Relaxed surfaces of SrZn2Sb2 (P-3m1)

Miller indices refer to the conventional cell with roughly a = 4.5 Å, c = 7.7 Å. A slab's termination, or an adsorbate's site, needn't be the most stable one. Unless it was free, the lattice is the bulk crystal's, which may come from another functional.

A (0001) slab (4 Sb, 2 Sr and 4 Zn atoms), relaxed in r2SCAN:
10
Lattice="4.5093 0 0 -2.2546 3.9052 0 0 0 28.7974" pbc="T T F"
Zn 0 2.603 8.025
Sb 2.255 1.302 8.268
Sr 0 0 10.533
Sb 0 2.603 12.632
Zn 2.255 1.302 13.363
Zn 0 2.603 15.435
Sb 2.255 1.302 16.165
Sr 0 0 18.265
Sb 0 2.603 20.529
Zn 2.255 1.302 20.772

A (01-11) slab (8 Sb, 4 Sr and 8 Zn atoms), relaxed in r2SCAN:
20
Lattice="4.5093 0 0 -2.2546 8.6613 0 0 0 27.9498" pbc="T T F"
Zn 2.255 4.89 8.459
Sb 0 6.214 8.458
Sb 2.255 2.34 8.842
Sr 2.255 8.562 8.796
Zn 0 3.436 9.899
Zn 0 6.713 11.132
Sb 2.255 7.953 12.029
Sr 2.255 1.761 12.227
Sb 0 4.232 12.452
Zn 2.255 5.467 13.264
Zn 2.255 8.477 14.686
Sb 2.255 1.051 15.497
Sr 0 3.521 15.722
Sb 2.255 5.99 15.92
Zn 0 7.231 16.818
Zn 2.255 1.846 18.051
Sb 0 2.942 19.108
Sr 2.255 5.381 19.154
Zn 0 0.392 19.491
Sb 0 7.729 19.491

A (01-12) slab (12 Sb, 6 Sr and 12 Zn atoms), relaxed in r2SCAN:
30
Lattice="4.5093 0 0 0 10.9895 0 0 0 30.2908" pbc="T T F"
Sb 2.255 2.429 7.589
Sr 0 0.074 8.218
Zn 0 3.477 8.35
Sb 2.255 8.639 8.679
Zn 0 7.402 9.065
Sb 0 5.184 10.445
Zn 2.255 6.631 10.91
Sr 2.255 2.712 10.991
Zn 2.255 9.903 11.091
Sb 0 0.329 11.577
Sb 2.255 7.99 13.204
Zn 0 9.432 13.601
Sr 0 5.554 13.791
Zn 0 1.681 13.93
Sb 2.255 3.129 14.317
Sb 0 10.749 15.974
Zn 2.255 1.207 16.361
Sr 2.255 8.323 16.5
Zn 2.255 4.445 16.69
Sb 0 5.887 17.087
Sb 2.255 2.558 18.713
Zn 0 3.975 19.199
Sr 0 0.176 19.299
Zn 0 7.246 19.38
Sb 2.255 8.693 19.846
Zn 2.255 6.476 21.226
Sb 0 5.238 21.612
Zn 2.255 10.4 21.941
Sr 2.255 2.814 22.073
Sb 0 0.459 22.702

A (01-13) slab (12 Sb, 6 Sr and 12 Zn atoms), relaxed in r2SCAN:
30
Lattice="4.5093 0 0 -2.2546 14.0364 0 0 0 28.2274" pbc="T T F"
Sb 2.255 2.267 7.595
Zn 0 3.481 8.134
Sr 0 0.109 8.639
Sb 0 11.822 9.607
Sb 0 5.637 9.692
Zn 2.255 6.781 10.231
Zn 2.255 10.691 10.235
Sr 2.255 3.247 10.827
Zn 0 13.562 11.704
Sb 0 0.992 11.899
Sb 2.255 8.767 12.029
Zn 0 10.321 12.154
Sr 0 6.433 13.02
Zn 0 2.725 13.983
Sb 2.255 4.224 14.061
Sb 0 12.074 14.167
Zn 2.255 13.572 14.245
Sr 2.255 9.864 15.208
Zn 2.255 5.977 16.073
Sb 0 7.53 16.198
Sb 0 1.268 16.329
Zn 2.255 2.736 16.523
Sr 0 13.05 17.4
Zn 0 5.606 17.992
Zn 0 9.516 17.997
Sb 2.255 10.66 18.536
Sb 2.255 4.476 18.62
Sr 0 2.152 19.588
Zn 2.255 12.816 20.094
Sb 0 14.03 20.633
